Relaxed structures: amorphous Sb30Ge20Se50

A learned potential made each cell by melting and quenching, and DFT then relaxed it at 0 K.

A cell of the glass, with its volume free (20 Ge, 30 Sb and 50 Se atoms), relaxed in r2SCAN+rVV10:
100
Lattice="14.3496 0 0 0 14.3496 0 0 0 14.3496" pbc="T T T"
Ge 8.625 9.994 0.362
Se 12.761 7.572 0.468
Sb 5.542 12.072 0.517
Se 2.042 7.234 0.557
Se 8.991 7.519 0.678
Sb 4.895 0.632 0.917
Se 3.393 10.549 1.002
Se 8.231 13.802 0.961
Ge 8.591 1.976 1.132
Se 12.11 13.032 1.123
Sb 0.304 9.206 1.292
Ge 13.619 3.987 1.459
Ge 6.738 7.393 1.505
Se 13.925 1.671 1.903
Ge 11.512 1.024 1.978
Se 6.354 5.006 1.984
Se 11.389 4.67 2.115
Se 3.05 0.971 2.774
Sb 3.165 4.664 2.792
Se 0.542 5.362 2.963
Sb 9.136 9.755 3.329
Ge 7.684 13.763 3.285
Se 6.598 8.884 3.38
Se 12.307 8.712 3.618
Se 3.658 7.056 3.683
Se 7.177 1.635 3.839
Se 5.619 12.605 3.778
Sb 1.754 12.136 3.979
Sb 12.241 6.106 4.117
Se 13.562 12.721 4.375
Se 9.455 6.185 4.594
Sb 9.589 12.373 4.551
Sb 4.694 0.473 4.817
Se 1.712 9.641 4.763
Se 3.791 3.657 5.115
Sb 14.061 1.389 5.323
Se 11.453 1.271 5.414
Sb 4.58 6.013 5.874
Sb 9.748 8.549 5.901
Sb 13.911 8.87 5.966
Se 2.8 13.175 6.052
Se 13.801 3.927 6.263
Sb 5.903 10.434 6.391
Ge 9.739 4.714 6.528
Sb 12.848 11.484 6.545
Ge 8.079 11.967 6.733
Ge 11.653 3.138 6.887
Se 7.577 3.8 6.87
Se 2.314 6.495 7.123
Se 7.502 8.484 7.204
Se 7.189 14.207 7.196
Ge 3.066 8.927 7.818
Se 14.256 0.589 7.917
Sb 2.247 1.812 8.158
Se 10.269 6.376 8.153
Sb 0.682 11.961 8.409
Sb 11.076 13.505 8.583
Sb 6.947 5.522 8.746
Se 0.724 9.27 8.685
Se 5.297 11.083 8.846
Se 4.729 4.145 9.027
Ge 5.817 13.437 8.963
Se 11.052 9.665 9.097
Sb 9.109 11.473 9.235
Ge 3.071 5.904 9.43
Se 3.635 0.009 9.452
Sb 12.115 2.715 9.53
Se 4.219 7.918 9.898
Ge 10.517 4.868 10.002
Se 10.19 1.076 10.144
Sb 0.698 5.117 10.394
Sb 12.925 12.197 10.387
Se 1.767 2.488 10.614
Se 8.279 4.128 10.585
Se 6.908 13.882 11.033
Se 8.242 7.965 11.067
Ge 10.566 8.668 11.273
Se 0.537 7.604 11.399
Ge 4.178 2.31 11.643
Se 11.436 6.386 11.654
Sb 13.688 0.175 11.902
Se 1.941 11.619 11.885
Sb 4.783 12.591 12.078
Se 9.901 12.512 12.385
Se 5.949 6.04 12.529
Sb 7.015 9.87 12.502
Ge 8.584 5.955 12.682
Sb 14.121 10.356 12.93
Se 3.407 0.332 13.098
Sb 3.1 9.028 13.198
Se 7.153 2.527 13.419
Se 14.245 4.201 13.418
Sb 10.954 10.364 13.446
Ge 11.55 13.987 13.36
Ge 0.106 6.558 13.47
Se 3.471 3.687 13.8
Ge 5.517 8.066 13.812
Se 10.732 1.839 13.945
Sb 0.644 12.885 13.901
Ge 5.721 4.238 14.145

A cell of the glass, with its volume free (20 Ge, 30 Sb and 50 Se atoms), relaxed in r2SCAN+rVV10:
100
Lattice="14.3659 0 0 0 14.3659 0 0 0 14.3659" pbc="T T T"
Ge 11.366 6.836 0.03
Ge 3.69 10.415 0.35
Se 12.572 12.738 0.456
Se 9.144 6.209 0.597
Sb 6.826 11.718 0.591
Se 1.142 2.129 0.855
Sb 11.277 2.056 1.021
Ge 5.704 7.632 1.212
Sb 0.653 12.545 1.215
Se 3.618 5.086 1.364
Se 8.823 2.641 1.637
Se 11.651 8.725 1.556
Se 4.498 12.567 1.748
Ge 1.138 4.576 1.752
Se 3.499 8.593 1.841
Ge 14.003 8.523 1.904
Se 7.54 9.415 1.925
Se 8.126 13.539 1.996
Se 12.161 4.269 2.293
Sb 4.987 2.169 2.507
Ge 9.655 4.851 2.594
Ge 2.261 1.913 2.947
Se 0.219 10.634 2.907
Ge 9.949 11.824 3.138
Se 6.533 6.323 3.542
Se 0.262 7.046 3.625
Sb 5.955 13.959 3.598
Se 11.571 13.628 3.803
Se 0.86 0.295 4.112
Se 1.61 3.877 4.123
Sb 10.065 7.643 4.453
Sb 7.35 8.796 4.462
Sb 2.58 11.918 4.637
Se 4.337 9.969 4.676
Sb 4.29 6.126 4.901
Se 11.453 9.855 4.979
Se 8.254 11.701 5.054
Sb 8.197 1.18 5.245
Se 4.565 3.651 5.728
Ge 10.638 0.148 5.751
Ge 13.709 8.069 5.812
Sb 8.84 3.93 5.923
Se 12.558 5.865 6.033
Se 3.899 13.646 6.177
Sb 1.892 0.987 6.415
Se 12.066 1.905 6.54
Se 0.928 11.007 6.507
Se 9.144 7.272 6.906
Ge 4.516 9.373 6.937
Sb 9.795 10.712 6.885
Se 5.44 7.167 7.027
Sb 6.46 3.711 7.536
Se 10.866 12.985 7.598
Sb 6.747 0.809 7.7
Ge 11.236 6.586 7.843
Ge 10.365 2.922 7.908
Se 1.332 7.304 7.93
Ge 2.24 9.528 7.878
Se 5.964 10.914 7.914
Sb 0.204 13.676 8.135
Se 12.198 8.55 8.834
Sb 9.084 0.959 9.315
Ge 11.229 4.727 9.45
Sb 2.724 13.046 9.43
Se 13.993 1.423 9.619
Se 3.637 1.97 9.727
Sb 3.719 4.626 9.696
Ge 14.026 7.307 9.778
Se 13.57 4.942 10.026
Se 7.898 6.139 9.961
Se 2.17 10.511 10.046
Se 4.658 7.804 10.187
Se 8.18 9.711 10.295
Sb 5.597 10.248 10.493
Ge 6.206 4.7 10.779
Se 12.669 11.862 10.944
Sb 1.553 1.792 11.323
Sb 7.889 2.689 11.279
Sb 9.248 12.429 11.56
Sb 9.696 4.946 11.673
Se 2.019 13.672 11.841
Sb 0.961 8.469 11.942
Se 2.563 4.925 12.029
Se 6.774 13.29 12.073
Se 11.093 7.87 12.157
Ge 4.043 7.443 12.55
Sb 12.882 13.977 12.483
Sb 8.553 8.63 12.636
Se 10.32 0.163 12.769
Sb 13.122 10.14 12.889
Se 11.725 3.142 13.04
Se 6.04 5.508 13.07
Se 5.639 9.353 13.311
Sb 7.354 1.065 13.608
Se 1.267 10.969 13.582
Ge 4.196 4.077 13.701
Se 9.49 10.901 13.709
Sb 4.462 1.43 14.096
Ge 13.097 4.931 14.333
Se 0.51 7.303 14.344

A cell of the glass, with its volume free (20 Ge, 30 Sb and 50 Se atoms), relaxed in r2SCAN+rVV10:
100
Lattice="14.4529 0 0 0 14.4529 0 0 0 14.4529" pbc="T T T"
Sb 5.479 5.749 0.008
Ge 9.218 11.329 0.042
Se 11.967 1.567 0.131
Sb 7.627 1.719 0.138
Se 13.051 12.296 0.163
Sb 0.339 8.985 0.269
Se 3.53 11.824 0.528
Se 10.738 4.593 0.964
Se 8.077 7.321 0.969
Se 0.813 0.642 1.343
Sb 5.541 3.255 1.443
Sb 14.249 3.102 1.495
Se 6.44 14.18 1.45
Ge 2.173 6.02 1.886
Ge 9.768 6.369 2.212
Se 0.085 7.07 2.182
Se 9.935 11.785 2.269
Sb 11.826 0.233 2.482
Ge 6.948 8.912 2.6
Se 9.39 1.251 2.871
Sb 4.273 7.334 2.877
Ge 10.562 3.329 3.017
Sb 3.227 12.615 3.005
Se 1.976 3.93 3.116
Se 1.4 10.788 3.13
Se 11.149 7.998 3.221
Ge 9.31 9.676 3.24
Sb 12.886 2.494 3.992
Sb 6.736 3.583 3.97
Se 9.076 4.922 4.147
Se 4.955 11.197 4.31
Se 1.303 1.022 4.698
Sb 3.058 9.39 4.712
Se 7.121 7.71 4.907
Sb 5.247 5.857 5.164
Sb 0.599 5.13 5.281
Se 12.715 13.281 5.451
Se 9.483 10.243 5.59
Se 13.911 9.408 5.881
Ge 3.566 0.095 6.01
Se 7.158 0.238 6.029
Sb 10.001 13.839 6.105
Sb 9.685 7.714 6.275
Se 2.289 6.536 6.418
Ge 1.42 2.774 6.451
Ge 0.129 14.29 6.474
Se 10.269 1.93 6.583
Se 3.641 2.394 7.15
Ge 13.497 7.363 7.241
Se 1.956 13.004 7.218
Se 7.163 4.008 7.449
Sb 11.968 10.845 7.458
Ge 8.106 1.803 7.634
Se 4.611 9.471 7.629
Ge 1.106 10.033 7.741
Se 14.29 1.682 7.949
Sb 6.886 10.731 7.888
Sb 5.771 13.442 7.983
Se 11.435 8.422 8.348
Se 10.893 5.137 8.395
Ge 5.361 7.272 8.469
Se 8.041 7.598 8.453
Ge 9.812 13.514 8.839
Ge 8.585 5.273 8.915
Se 13.919 11.44 9.073
Se 0.59 7.853 9.257
Se 9.956 11.249 9.476
Sb 11.626 2.411 9.631
Sb 7.666 0.335 9.863
Se 11.759 14.264 10.018
Se 3.061 0.904 10.138
Se 0.799 4.242 10.147
Se 4.47 4.581 10.423
Sb 4.319 11.552 10.658
Sb 11.996 6.041 10.814
Sb 6.869 10.272 10.77
Se 5.787 7.885 10.888
Ge 2.701 3.079 11.041
Sb 13.557 9.183 10.991
Se 9.502 2.493 11.268
Ge 8.403 4.646 11.273
Sb 2.928 9.16 11.521
Sb 13.276 3.543 11.741
Se 14.353 0.24 11.835
Ge 6.066 4.312 12.231
Se 0.868 10.728 12.17
Se 5.441 13.401 12.203
Se 9.849 6.266 12.256
Sb 11.651 11.891 12.324
Sb 2.454 0.035 12.512
Se 6.063 1.953 12.487
Se 13.998 7.27 12.873
Se 9.55 13.261 13.16
Se 2.459 2.566 13.347
Se 10.614 9.738 13.446
Sb 2.677 5.757 13.739
Ge 13.719 0.014 14.068
Sb 3.221 8.563 14.303
Se 6.966 10.5 14.394
Ge 5.694 12.541 14.382

A cell of the glass, with its volume free (20 Ge, 30 Sb and 50 Se atoms), relaxed in r2SCAN+rVV10:
100
Lattice="14.2796 0 0 0 14.2796 0 0 0 14.2796" pbc="T T T"
Sb 8.446 9.626 0.117
Se 10.941 8.921 0.166
Ge 13.292 0.511 0.338
Se 5.531 11.144 0.388
Sb 8.996 13.064 0.448
Ge 2.548 13.845 0.436
Sb 4.186 7.103 0.848
Se 2.475 9.148 0.835
Sb 13.66 12.134 0.848
Ge 12.718 4.127 1.648
Sb 10.367 5.477 1.572
Sb 9.121 2.804 1.828
Se 7.574 7.794 1.771
Ge 6.604 3.788 2.11
Se 7.679 0.15 2.299
Ge 11.599 9.794 2.286
Se 12.77 1.801 2.355
Se 4.407 2.858 2.39
Ge 11.433 12.284 2.383
Se 13.677 8.672 2.494
Sb 0.515 5.539 2.888
Sb 2.245 12.343 3.341
Se 4.732 13.159 3.385
Se 7.661 11.263 3.543
Se 1.585 0.538 3.929
Se 6.799 5.455 3.87
Se 4.79 9.006 4.107
Se 13.155 12.497 4.143
Sb 7.676 8.743 4.19
Sb 10.585 6.219 4.291
Se 10.403 8.879 4.253
Sb 9.278 14.173 4.316
Se 9.649 2.546 4.36
Sb 4.09 1.159 4.463
Se 1.553 3.837 4.667
Sb 3.869 6.527 4.65
Sb 13.29 7.121 4.701
Ge 13.638 2.698 5.573
Ge 6.704 11.911 5.654
Se 7.076 0 5.844
Se 2.353 11.192 5.824
Sb 6.461 3.74 5.879
Ge 4.604 10.545 5.983
Ge 11.641 11.689 5.973
Se 1.95 7.521 6.138
Se 13.063 4.927 6.658
Se 12.174 14.081 6.847
Se 4.781 5.516 6.899
Sb 9.023 4.537 6.988
Sb 1.4 5.149 7.088
Sb 0.838 13.877 7.13
Se 13.322 10.419 7.348
Se 8.299 11.126 7.285
Se 3.69 14.078 7.563
Se 0.497 2.09 7.729
Se 9.675 2.161 7.87
Se 8.463 7.654 7.991
Sb 11.996 8.367 8.062
Se 4.782 9.523 8.133
Ge 3.532 2.159 8.41
Ge 7.138 9.539 8.598
Se 6.077 2.48 8.863
Ge 7.652 0.471 8.983
Se 14.214 7.339 9.099
Ge 12.269 14.045 9.244
Sb 7.598 5.513 9.284
Se 0.22 13.238 9.653
Se 10.51 12.624 9.828
Sb 13.017 5.136 9.999
Sb 3.363 12.932 10.08
Ge 9.994 2.594 10.207
Se 12.248 1.819 10.625
Se 11.273 8.936 10.571
Se 1.038 4.165 10.668
Sb 6.181 12.921 10.698
Se 2.882 1.201 10.779
Se 9.59 4.837 10.919
Se 7.516 10.051 10.897
Se 4.701 5.643 11.191
Sb 13.706 9.602 11.165
Se 8.469 1.19 11.33
Se 3.98 9.212 11.548
Sb 5.392 1.618 11.607
Sb 1.99 6.413 11.642
Sb 7.931 7.772 12.176
Ge 10.559 12.378 12.259
Se 12.984 11.908 12.547
Sb 12.101 6.176 12.61
Ge 5.286 7.516 12.674
Se 2.255 12.245 12.742
Ge 4.474 3.913 13.027
Se 14.125 7.84 13.081
Sb 10.869 0.672 13.225
Ge 6.443 13.01 13.395
Ge 3.594 10.459 13.517
Se 13.239 4.029 13.58
Se 1.129 1.321 13.754
Se 4.945 0.542 14.118
Se 6.491 4.771 14.178
Sb 2.323 5.12 14.195

A cell of the glass, with its volume free (20 Ge, 30 Sb and 50 Se atoms), relaxed in r2SCAN+rVV10:
100
Lattice="14.4017 0 0 0 14.4017 0 0 0 14.4017" pbc="T T T"
Se 0.15 10.278 0.316
Se 2.253 5.707 0.521
Ge 12.449 11.308 0.717
Se 12.809 2.66 0.755
Ge 7.532 7.765 0.839
Se 10.723 9.665 0.773
Se 0.562 13.891 0.798
Se 13.105 6.652 0.977
Sb 3.633 7.784 1.209
Se 5.059 1.045 1.405
Se 7.095 10.009 1.437
Sb 6.529 3.025 2.243
Sb 8.986 1.524 2.281
Se 10.245 4.525 2.269
Ge 11.769 8.17 2.254
Sb 3.774 5.3 2.611
Sb 0.011 3.799 2.735
Se 7.946 13.598 2.936
Ge 13.771 13.968 2.883
Se 12.204 12.159 2.972
Se 4.524 11.859 3.09
Se 2.072 2.241 3.178
Se 7.66 6.951 3.15
Se 1.008 9.031 3.297
Ge 10.083 6.662 3.361
Sb 5.426 14.195 3.729
Ge 7.299 9.483 3.823
Sb 12.607 1.848 3.885
Se 1.071 13.079 4.307
Sb 13.07 9.137 4.385
Se 4.452 8.471 4.523
Se 2.139 5.52 4.649
Se 9.544 10.098 4.686
Se 5.794 3.145 4.752
Ge 1.47 0.865 5.075
Ge 5.286 10.721 5.169
Se 9.355 2.023 5.33
Se 13.088 6.617 5.328
Sb 2.113 8.017 5.44
Sb 9.18 13.822 5.541
Sb 10.62 6.187 5.936
Se 13.88 1.655 6.127
Se 7.284 7.357 6.476
Se 3.265 0.52 6.633
Ge 7.185 2.162 6.575
Se 6.873 14.012 6.639
Sb 9.578 8.743 6.923
Ge 12.869 12.933 6.874
Se 2.341 10.97 7.032
Sb 2.173 3.675 7.662
Se 12.129 10.639 7.785
Se 10.961 14.345 7.923
Ge 2.245 13.177 7.982
Se 3.848 7.496 8.315
Sb 7.759 5.119 8.412
Se 1.058 5.941 8.392
Ge 6.121 8.12 8.436
Sb 4.82 4.041 8.732
Sb 14.154 9.332 8.659
Se 5.992 10.434 8.678
Se 0.064 13.696 8.681
Sb 11.962 3.463 8.771
Ge 3.616 9.882 8.917
Se 1.296 2.312 9.714
Ge 13.584 5.361 9.702
Se 12.416 7.467 9.749
Se 3.837 12.96 9.727
Sb 10.206 5.319 10.094
Se 7.178 6.982 10.222
Ge 10.686 14.117 10.298
Se 8.341 3.285 10.441
Se 8.197 13.571 10.616
Sb 5.088 1.436 10.818
Sb 0.264 11.116 10.954
Sb 3.983 5.363 11.119
Se 10.195 10.318 11.073
Ge 11.89 12.1 11.198
Sb 11.524 2.133 11.347
Ge 1.757 3.802 11.54
Sb 2.936 9.957 11.509
Se 13.696 0.658 11.774
Sb 2.744 14.393 11.777
Se 14.115 4.926 12.03
Se 1.603 7.778 11.98
Ge 8.554 11.606 12.07
Se 6.372 10.845 12.351
Ge 6.94 0.321 12.479
Sb 13.71 8.902 12.588
Se 5.059 3.361 12.674
Sb 7.59 4.237 12.804
Se 2.079 2.474 13.593
Sb 11.562 13.329 13.628
Sb 8.832 1.744 13.698
Se 9.255 7.08 13.706
Se 3.478 12.852 13.713
Ge 14.368 1.405 13.927
Se 5.662 6.858 14.135
Se 9.164 12.455 14.197
Sb 6.031 12.769 14.15
Sb 11.154 5.317 14.342

A cell of the glass, with its volume free (20 Ge, 30 Sb and 50 Se atoms), relaxed in r2SCAN+rVV10:
100
Lattice="14.432 0 0 0 14.432 0 0 0 14.432" pbc="T T T"
Sb 7.687 1.721 0.078
Se 11.95 1.897 0.191
Sb 5.62 3.718 0.208
Ge 11.893 5.846 0.154
Se 2.427 0.171 0.55
Sb 12.675 8.366 0.544
Sb 10.752 14.049 0.642
Se 4.233 7.277 0.81
Sb 6.604 13.65 1.054
Sb 7.571 5.307 1.535
Se 13.783 11.277 1.788
Ge 4.269 0.123 2.069
Sb 9.352 8.381 2.062
Se 5.918 10.68 2.08
Se 9.719 10.99 2.073
Se 0.05 2.402 2.393
Se 11.786 5.088 2.439
Sb 8.721 2.844 2.56
Se 1.028 5.739 2.577
Ge 5.659 6.78 2.683
Se 4.395 2.37 2.936
Se 2.746 9.259 3.153
Sb 13.045 7.053 3.491
Sb 11.372 14.105 3.484
Sb 14.305 0.057 3.565
Sb 11.78 11.228 3.601
Sb 6.93 8.888 3.663
Se 3.372 13.226 3.875
Ge 2.376 7.081 3.975
Se 7.206 14.233 4.153
Sb 6.58 2.354 4.434
Sb 1.168 3.535 4.425
Se 4.276 5.783 4.381
Se 10.451 7.797 4.454
Ge 9.636 5.356 4.619
Se 7.302 5.905 5.182
Se 0.302 11.381 5.267
Ge 5.239 13.466 5.312
Ge 2.119 9.839 5.361
Se 13.695 4.912 5.703
Se 9.299 11.003 5.663
Se 0.03 1.353 5.868
Sb 12.048 2.9 5.956
Se 1.453 7.642 6.11
Se 5.845 11.445 6.364
Se 4.7 0.707 6.916
Se 10.584 5.177 6.943
Se 12.284 13.15 6.885
Se 12.472 8.915 6.98
Ge 3.692 10.663 7.073
Ge 9.868 8.894 7.218
Ge 10.144 12.247 7.406
Se 4.73 4.833 7.48
Ge 6.957 5.831 7.563
Sb 13.779 11.09 7.662
Se 8.926 14.224 7.736
Se 2.34 12.397 8.007
Ge 8.672 4.016 8.147
Se 6.705 8.276 8.101
Se 11.92 2.443 8.532
Ge 13.439 7.269 8.813
Sb 4.157 8.641 8.797
Se 2.641 2.108 9
Sb 5.863 14.085 8.982
Sb 13.528 0.53 9.199
Se 10.326 10.66 9.199
Ge 4.563 3.487 9.412
Se 0.774 8.9 9.721
Se 1.112 5.242 9.76
Ge 9.863 7.258 9.807
Sb 7.755 10.918 9.937
Ge 3.666 12.679 9.988
Sb 9.525 0.363 10.249
Se 6.24 1.925 10.196
Se 9.255 4.918 10.319
Se 4.579 10.487 10.65
Se 11.832 13.671 10.703
Ge 1.585 3.132 10.846
Se 12.056 7.231 11.034
Sb 12.677 4.433 11.153
Ge 1.364 7.157 11.252
Se 14.122 1.871 11.49
Ge 4.344 4.809 11.505
Se 3.767 7.127 11.639
Sb 7.993 8.499 11.556
Se 8.491 12.837 11.631
Se 1.957 13.231 11.569
Se 6.482 4.882 12.437
Sb 10.61 2.892 12.59
Se 2.91 3.395 12.799
Sb 11.575 10.1 12.88
Se 5.498 13.003 13.124
Se 9.089 9.742 13.578
Ge 3.192 12.823 13.578
Sb 14.04 4.597 13.718
Se 9.811 5.117 13.697
Sb 0.777 7.243 13.887
Sb 12.928 12.426 14.078
Sb 5.071 9.603 14.309
Se 2.644 10.659 14.386
